Relaxed structures: I4/mmm K2MgH4(001) on R3m InSe(0001)

5 cells of K2MgH4(001) on 6 of InSe(0001), with [010] along [1-210]; the film is strained by +4.9% and +0.9% in the plane and −1.1% along its normal. The learned potential PET-MAD placed the film on the substrate, for up to three pairs of terminations. DFT then relaxed up to 6 Å on each side of the interface, with the rest of the substrate held and the rest of the film rigid, and the same atoms of each slab alone.

The interface (60 H, 36 In, 30 K, 15 Mg and 36 Se atoms), relaxed in r2SCAN+rVV10:
177
Lattice="4.022 0 0 0 20.8989 0 0 0 56" pbc="T T F"
Se 0.005 0.006 6.7
Se 2.016 3.489 6.7
Se 0.005 6.972 6.7
Se 2.016 10.455 6.7
Se 0.005 13.938 6.7
Se 2.016 17.422 6.7
In 0.005 2.328 7.974
In 2.016 5.812 7.974
In 0.005 9.295 7.974
In 2.016 12.778 7.974
In 0.005 16.261 7.974
In 2.016 19.744 7.974
In 0 2.322 10.769
In 2.011 5.805 10.769
In 0 9.288 10.769
In 2.011 12.772 10.769
In 0 16.255 10.769
In 2.011 19.738 10.769
Se 0 0 12.04
Se 2.011 3.483 12.04
Se 0 6.966 12.04
Se 2.011 10.45 12.04
Se 0 13.933 12.04
Se 2.011 17.416 12.04
Se 0 2.322 15.144
Se 2.011 5.805 15.144
Se 0 9.288 15.144
Se 2.011 12.772 15.144
Se 0 16.255 15.144
Se 2.011 19.738 15.144
In 2.011 1.161 16.414
In 0 4.644 16.414
In 2.011 8.127 16.414
In 0 11.611 16.414
In 2.011 15.094 16.414
In 0 18.577 16.414
In 2.011 1.161 19.201
In 0 4.644 19.201
In 2.011 8.127 19.201
In 0 11.611 19.201
In 2.011 15.094 19.201
In 0 18.577 19.201
Se 0 2.322 20.472
Se 2.011 5.805 20.472
Se 0 9.288 20.472
Se 2.011 12.772 20.472
Se 0 16.255 20.472
Se 2.011 19.738 20.472
Se 2.011 1.161 23.576
Se 0 4.644 23.576
Se 2.011 8.127 23.576
Se 0 11.611 23.576
Se 2.011 15.094 23.576
Se 0 18.577 23.576
In 2.011 3.478 24.842
In 0 6.967 24.841
In 2.011 10.452 24.845
In 0 13.939 24.841
In 2.011 17.421 24.846
In 0 20.895 24.837
In 2.012 3.447 27.629
In 0 6.967 27.634
In 2.012 10.441 27.636
In 0 13.969 27.63
In 2.011 17.428 27.633
In 0 20.887 27.619
Se 2.011 1.135 28.922
Se 0.001 4.631 28.877
Se 2.011 8.124 28.926
Se 0.001 11.623 28.876
Se 2.011 15.113 28.929
Se 0 18.575 28.918
H 1.977 1.908 32.148
H 1.979 6.05 32.122
K 3.991 8.146 32.146
H 1.98 10.242 32.121
K 3.992 16.489 32.137
H 1.98 18.591 32.086
K 3.989 20.695 32.135
K 3.988 3.966 32.229
K 3.99 12.322 32.227
H 1.978 14.381 32.15
Mg 1.978 1.872 34.108
H 3.989 1.871 34.11
H 1.978 3.97 34.121
Mg 1.978 6.065 34.098
H 3.989 6.062 34.103
H 1.979 8.146 34.09
Mg 1.979 10.225 34.098
H 3.99 10.229 34.103
H 1.979 12.319 34.121
Mg 1.979 14.416 34.109
H 3.99 14.417 34.109
H 1.979 16.505 34.072
Mg 1.979 18.593 34.064
H 3.99 18.593 34.067
H 1.978 20.681 34.071
K 3.988 3.97 36.013
K 3.99 8.145 36.007
K 3.99 12.32 36.013
K 3.99 16.516 35.994
K 3.989 20.671 35.994
H 1.978 1.86 36.082
H 1.978 6.066 36.08
H 1.979 10.224 36.08
H 1.979 14.429 36.082
H 1.979 18.593 36.052
K 1.976 1.875 38.819
H 3.988 3.966 38.758
K 1.976 6.055 38.819
H 3.988 8.146 38.758
K 1.976 10.235 38.819
H 3.988 12.325 38.758
K 1.976 14.414 38.819
H 3.988 16.505 38.758
K 1.976 18.594 38.819
H 3.988 20.685 38.758
H 3.987 1.876 40.734
H 1.977 3.966 40.734
Mg 3.988 3.965 40.734
H 3.987 6.056 40.734
H 1.977 8.146 40.734
Mg 3.988 8.144 40.734
H 3.987 10.235 40.734
H 1.977 12.325 40.734
Mg 3.988 12.324 40.734
H 3.987 14.415 40.734
H 1.977 16.505 40.734
Mg 3.988 16.504 40.734
H 3.987 18.595 40.734
H 1.977 20.685 40.734
Mg 3.988 20.684 40.734
K 1.976 1.875 42.65
K 1.976 6.055 42.65
K 1.976 10.235 42.65
K 1.976 14.414 42.65
K 1.976 18.594 42.65
H 3.988 3.966 42.712
H 3.988 8.146 42.712
H 3.988 12.325 42.712
H 3.988 16.505 42.712
H 3.988 20.685 42.712
H 1.973 1.874 45.383
H 1.973 6.053 45.383
H 1.973 10.233 45.383
H 1.973 14.413 45.383
H 1.973 18.593 45.383
K 3.981 3.961 45.465
K 3.981 8.14 45.465
K 3.981 12.32 45.465
K 3.981 16.5 45.465
K 3.981 20.68 45.465
H 3.986 1.88 47.347
H 1.983 3.966 47.349
H 3.986 6.06 47.347
H 1.983 8.145 47.349
H 3.986 10.239 47.347
H 1.983 12.325 47.349
H 3.986 14.419 47.347
H 1.983 16.505 47.349
H 3.986 18.599 47.347
H 1.983 20.685 47.349
Mg 1.975 1.876 47.364
Mg 1.975 6.056 47.364
Mg 1.975 10.236 47.364
Mg 1.975 14.416 47.364
Mg 1.975 18.596 47.364
H 1.968 1.871 49.321
K 3.986 3.96 49.264
H 1.968 6.051 49.321
K 3.986 8.14 49.264
H 1.968 10.231 49.321
K 3.986 12.32 49.264
H 1.968 14.41 49.321
K 3.986 16.499 49.264
H 1.968 18.59 49.321
K 3.986 20.679 49.264

The strained slab of I4/mmm K2MgH4(001) alone (60 H, 30 K and 15 Mg atoms), relaxed in r2SCAN+rVV10:
105
Lattice="4.022 0 0 0 20.8989 0 0 0 30.24" pbc="T T F"
H 1.976 1.875 6.52
H 1.974 6.054 6.524
H 1.975 10.232 6.521
H 1.974 14.412 6.518
H 1.975 18.593 6.517
K 3.987 3.965 6.594
K 3.986 8.143 6.595
K 3.986 12.322 6.591
K 3.986 16.503 6.589
K 3.987 20.684 6.59
Mg 1.976 1.874 8.493
H 3.987 1.874 8.499
H 1.976 3.964 8.499
Mg 1.975 6.055 8.496
H 3.986 6.055 8.503
H 1.976 8.145 8.499
Mg 1.975 10.235 8.493
H 3.986 10.235 8.499
H 1.975 12.324 8.495
Mg 1.975 14.414 8.49
H 3.986 14.415 8.497
H 1.975 16.504 8.493
Mg 1.975 18.593 8.49
H 3.986 18.593 8.496
H 1.976 20.683 8.494
K 3.986 3.963 10.401
K 3.986 8.146 10.401
K 3.986 12.327 10.399
K 3.986 16.504 10.397
K 3.986 20.682 10.398
H 1.977 1.873 10.469
H 1.975 6.055 10.472
H 1.975 10.237 10.469
H 1.975 14.416 10.467
H 1.976 18.593 10.467
H 3.985 3.967 13.135
H 3.985 8.147 13.135
H 3.985 12.327 13.135
H 3.985 16.507 13.135
H 3.985 20.686 13.135
K 1.974 1.877 13.196
K 1.974 6.056 13.196
K 1.974 10.236 13.196
K 1.974 14.416 13.196
K 1.974 18.596 13.196
H 3.985 1.877 15.112
H 1.974 3.967 15.111
Mg 3.985 3.966 15.112
H 3.985 6.057 15.112
H 1.974 8.147 15.111
Mg 3.985 8.146 15.112
H 3.985 10.237 15.112
H 1.974 12.327 15.111
Mg 3.985 12.326 15.112
H 3.985 14.417 15.112
H 1.974 16.507 15.111
Mg 3.985 16.505 15.112
H 3.985 18.596 15.112
H 1.974 20.687 15.111
Mg 3.985 20.685 15.112
K 1.974 1.877 17.027
K 1.974 6.056 17.027
K 1.974 10.236 17.027
K 1.974 14.416 17.027
K 1.974 18.596 17.027
H 3.985 3.967 17.089
H 3.985 8.147 17.089
H 3.985 12.327 17.089
H 3.985 16.507 17.089
H 3.985 20.687 17.089
H 1.97 1.875 19.76
K 3.979 3.962 19.842
H 1.97 6.055 19.76
K 3.979 8.142 19.842
H 1.97 10.235 19.76
K 3.979 12.322 19.842
H 1.97 14.415 19.76
K 3.979 16.502 19.842
H 1.97 18.594 19.76
K 3.979 20.681 19.842
Mg 1.973 1.878 21.741
H 3.983 1.882 21.725
H 1.98 3.967 21.726
Mg 1.973 6.058 21.741
H 3.983 6.061 21.725
H 1.98 8.147 21.726
Mg 1.973 10.238 21.741
H 3.983 10.241 21.725
H 1.98 12.327 21.726
Mg 1.973 14.417 21.741
H 3.983 14.421 21.725
H 1.98 16.507 21.726
Mg 1.973 18.597 21.741
H 3.983 18.601 21.725
H 1.98 20.686 21.726
K 3.983 3.962 23.642
K 3.983 8.141 23.642
K 3.983 12.321 23.642
K 3.983 16.501 23.642
K 3.983 20.681 23.642
H 1.965 1.873 23.698
H 1.965 6.053 23.698
H 1.965 10.232 23.698
H 1.965 14.412 23.698
H 1.965 18.592 23.698
